Relaxed structures from a DFT study of a regular O atom near the interface of amorphous HfO2 on amorphous InGaZnO4

They can include metastable forms and reference structures, such as a clean host or a free molecule. Learned potentials proposed many of the starting structures, and made any amorphous part.

A reaction's end (Ga20HHf40In20O160Zn20, charge +1), relaxed in HSE06:
261
Lattice="11 0 0 0 11 0 0 0 26.3517" pbc="T T T"
O 7.884 1.062 0.059
O 6.056 8.418 0.108
In 1.716 9.326 0.244
O 4.366 5.731 0.43
O 5.183 0.093 0.475
Ga 0.872 4.341 0.717
O 3.432 8.289 0.663
In 9.543 2.149 0.892
O 10.395 5.615 0.88
Zn 5.231 2.029 1.001
O 0.196 7.98 1.124
O 7.67 9.788 1.517
Zn 6.982 7.498 1.584
O 7.194 5.43 1.677
In 4.84 9.572 1.811
In 1.887 1.044 1.911
In 9.706 9.539 1.871
O 0.742 10.303 1.859
O 0.783 2.855 1.994
O 1.849 5.381 1.975
Zn 7.272 0.597 2.065
O 3.65 2.155 2.202
Ga 9.007 5.519 2.221
In 3.634 6.618 2.188
O 8.783 7.454 2.319
O 6.607 2.422 2.376
Ga 0.653 6.775 2.463
O 9.245 3.679 2.626
O 9.248 0.901 2.669
O 5.356 7.754 2.767
O 3.208 10.45 2.818
Zn 2.945 3.786 2.885
Zn 6.191 4.223 2.88
O 1.985 7.834 3.119
O 5.862 10.842 3.401
O 4.508 4.901 3.456
O 10.471 5.936 3.635
Ga 1.639 9.625 3.566
Zn 4.246 0.936 3.701
Zn 8.158 2.463 3.825
In 0.109 3.857 3.785
O 10.297 9.3 3.933
O 1.222 0.614 4.097
O 7.674 5.988 4.53
In 9.119 7.602 4.522
In 10.196 0.379 4.591
O 1.999 4.024 4.581
In 5.807 7.175 4.718
O 3.702 6.857 4.948
Ga 6.845 10.373 4.851
O 6.804 3.266 5.048
O 7.283 8.641 4.995
O 8.185 0.654 5.246
O 10.218 2.647 5.188
O 3.757 1.696 5.399
O 2.07 9.45 5.425
In 3.65 4.85 5.514
Ga 7.273 4.817 5.889
In 2.026 0.626 6.076
Zn 5.452 2.157 6.052
Ga 3.014 8.042 6.118
O 5.993 0.084 6.343
O 5.651 5.619 6.299
O 9.913 7.511 6.48
O 10.964 10.752 6.501
O 4.747 8.494 6.741
Zn 0.386 8.807 6.744
Ga 10.644 3.056 6.93
Ga 7.746 0.98 7.081
O 0.075 4.768 7.424
O 8.337 4.901 7.401
O 1.823 7.453 7.369
O 3.311 4.517 7.534
Ga 4.874 10.162 7.479
O 1.003 1.926 7.597
Ga 9.768 6.095 7.593
O 6.476 2.246 7.711
Zn 5.566 6.982 7.703
O 3.14 10.747 7.709
O 9.204 2.174 7.762
Zn 1.755 5.625 8.02
O 8.456 10.623 8.108
In 10.402 0.403 8.438
O 7.197 7.282 8.685
O 0.594 9.549 8.845
In 7.818 3.462 8.912
Zn 2.053 2.26 9.136
O 5.742 10.413 9.06
Ga 4.243 4.548 9.191
O 4.53 6.445 9.247
In 7.562 9.191 9.239
Ga 2.37 10.017 9.246
Zn 5.501 1.408 9.428
O 10.271 6.652 9.354
O 3.94 2.715 9.549
O 6.117 4.484 9.977
O 2.384 5.454 10.033
O 3.63 8.925 10.002
Ga 10.902 8.33 10.058
O 2.152 0.485 10.28
O 7.177 1.973 10.278
O 10.081 0.927 10.414
In 6.343 6.592 10.528
Ga 3.168 7.163 10.511
O 9.058 3.954 10.572
O 9.272 9.013 10.584
Ga 9.668 5.666 10.802
O 1.365 2.771 10.927
O 1.387 7.903 11.076
O 6.504 8.778 11.075
Ga 4.933 9.863 11.077
In 8.29 0.641 11.329
O 5.036 0.699 11.293
Zn 0.644 0.616 11.55
Ga 1.719 4.456 11.478
In 3.369 1.866 11.566
O 8.193 6.393 11.61
Zn 6.706 3.32 11.679
O 4.548 6.753 11.847
O 0.034 5.126 11.966
O 3.433 3.965 12.138
In 9.78 3.193 12.43
In 8.531 8.428 12.492
O 0.288 9.979 12.578
O 4.271 9.435 12.767
O 7.901 2.143 12.88
Ga 4.462 5.248 12.857
Ga 1.047 8.345 12.949
O 8.116 10.496 12.992
O 6.153 4.509 13.118
O 10.822 1.632 13.203
O 2.657 1.01 13.306
O 10.363 7.503 13.329
O 1.973 6.695 13.45
Zn 5.519 8.257 13.496
Zn 7.736 5.763 13.692
O 1.353 3.932 13.81
O 7.215 7.604 13.808
Zn 10.164 10.713 13.896
O 9.427 4.571 13.974
Hf 0.152 5.796 14.141
Zn 3.307 10.3 14.139
H 2.173 4.255 14.21
Hf 7.372 0.979 14.633
Hf 1.413 1.898 14.567
O 4.194 5.486 14.688
O 1.843 8.855 14.727
O 5.617 2.263 15.086
Hf 2.963 7.159 15.265
O 4.7 8.212 15.324
Hf 5.634 4.237 15.41
O 8.902 10.884 15.376
O 0.584 0.242 15.503
O 7.338 5.148 15.603
O 8.386 2.35 15.72
O 6.037 10.828 15.715
O 1.6 5.701 15.81
O 2.843 2.632 15.85
O 10.147 6.023 15.911
O 0.068 2.72 15.968
O 3.258 10.798 16.02
Hf 9.163 4.254 16.197
Hf 4.503 1.258 16.545
Hf 9.931 1.131 16.591
Hf 1.287 9.71 16.739
Hf 5.84 9.023 16.793
O 7.508 8.026 16.946
O 2.387 7.866 17.132
O 10.785 8.248 17.143
O 5.378 4.294 17.338
Hf 1.73 3.336 17.503
Hf 0.568 6.4 17.457
O 10.854 4.337 17.635
O 10.467 10.596 17.82
O 8.282 4.626 17.943
O 5.085 7.412 17.918
O 5.838 1.474 18.041
Hf 6.735 6.111 18.198
Hf 9.026 8.746 18.16
O 9.306 1.968 18.311
O 3.453 2.273 18.256
O 2.241 10.269 18.349
O 2.071 5.145 18.541
O 5.079 9.932 18.497
O 7.94 10.395 18.549
O 1.012 1.994 18.704
Hf 3.531 8.505 19.029
Hf 5.201 3.208 19.164
O 8.11 7.189 19.231
Hf 9.819 3.76 19.311
O 10.568 6.127 19.323
Hf 9.672 0.397 19.663
Hf 2.548 0.837 19.701
O 5.821 5.284 19.716
O 1.65 7.77 19.683
Hf 6.304 0.254 19.753
O 9.972 8.999 19.971
O 6.819 2.496 20.178
O 4.543 1.271 20.367
Hf 1.366 5.772 20.38
O 8.613 4.755 20.526
O 0.523 0.167 20.623
O 2.993 9.919 20.611
O 0.401 4.041 20.724
O 4.248 7.59 20.661
O 9.702 2.186 20.758
O 4.156 3.823 20.798
O 8.097 0.164 20.918
Hf 9.246 6.653 20.936
Hf 0.783 9.121 21.049
O 2.266 1.999 21.393
O 5.983 9.916 21.432
Hf 4.656 5.714 21.61
O 0.153 7.025 21.743
Hf 7.509 3.544 21.751
Hf 0.378 2.235 21.88
O 7.92 7.82 21.873
O 2.532 5.925 21.986
Hf 4.116 2.329 22.331
O 6.501 5.211 22.29
Hf 4.182 9.221 22.258
Hf 7.898 9.771 22.394
O 2.076 8.682 22.597
O 10.072 9.555 22.571
O 4.034 0.221 22.843
O 6.149 2.425 22.887
O 8.943 5.62 22.85
O 5.084 7.385 23.088
O 4.14 4.285 23.216
O 8.697 2.896 23.254
O 0.598 0.819 23.455
O 0.392 3.39 23.527
Hf 1.532 6.962 23.455
Hf 7.241 6.725 23.564
O 8.506 0.109 24.013
O 7.243 8.765 24.109
O 3.251 2.107 24.299
Hf 9.685 4.415 24.347
Hf 10.393 10.417 24.376
O 3.964 9.265 24.498
O 6.115 0.313 24.581
Hf 7.305 1.993 24.582
O 0.089 6.022 24.586
O 2.955 6.346 24.696
Hf 4.119 0.235 24.872
O 5.888 5.851 24.891
O 0.619 8.63 24.893
Hf 1.195 2.062 25.004
Hf 3.992 4.364 25.181
O 8.498 6.35 25.245
Hf 4.579 7.429 25.32
O 8.232 3.605 25.598
O 5.555 3.084 25.742
Hf 7.28 10.027 25.784
O 10.79 0.804 25.92
O 10.733 3.338 25.937
Hf 10.158 7.276 25.857
O 9.302 9.242 25.882
O 2.249 3.695 25.999
O 2.373 0.377 26.119
Zn 6.847 4.818 26.235
